Crystal record: CaGa2Si2 (P4mm)

CaGa2Si2 was derived from CaIn2Si2 (P4mm; itself a randomly generated crystal) by replacing In by Ga.

Method
The geometry is from PBEsol (GPAW, 550 eV cutoff) under symmetry constraints. Values from the machine-learned potential PET-OMat-S follow a separate relaxation.

Computing times, on virtual CPUs of a shared server
Method | k-points | One run
PBEsol (GPAW) | 9×9×6 | 88 s on 2 CPUs
PET-OMat-S | n/a | under 1 s on 1 CPU
One run is the wall time to compute the 5-atom cell from scratch, at fixed geometry with those k-points, plus any analysis of its bands, orbitals and charges, which differs between methods.

A machine-learned potential finds that this structure, once disturbed, distorts and gains at least 41 meV per atom. The density of states is a broadened average over interpolated bands, and can be 20% or more from the value at the Fermi level itself. The orbitals' densities at the program's own Fermi level add up to more than the PBEsol density of states. Two such values in three are over 10% too low, and some by half. A review of the runs doubts the density of states, as the k-mesh, or the interpolation on it, may be too coarse.

Properties
Formation energy (eV/atom): PBEsol gives −0.081, PET-OMat-S gives −0.051
Volume per atom (Å³): PBEsol gives 23.49, PET-OMat-S gives 24.23
Density of states at E_F (states/eV per atom): PBEsol gives 0.15

It has no band gap in PBEsol, and the states at the Fermi level are mainly Si p and Ga s.

Stability
At 0 K, PET-OMat-S finds it unstable against strain.

Structure
The crystal is tetragonal (P4mm). Its primitive cell in fractional coordinates:
a, b, c = 4.077, 4.077, 7.063 Å; α, β, γ = 90°, 90°, 90°
Si 0.5 0.5 0.8543
Si 0 0 0.3002
Ca 0.5 0.5 0.4319
Ga 0 0.5 0.0647
Ga 0.5 0 0.0647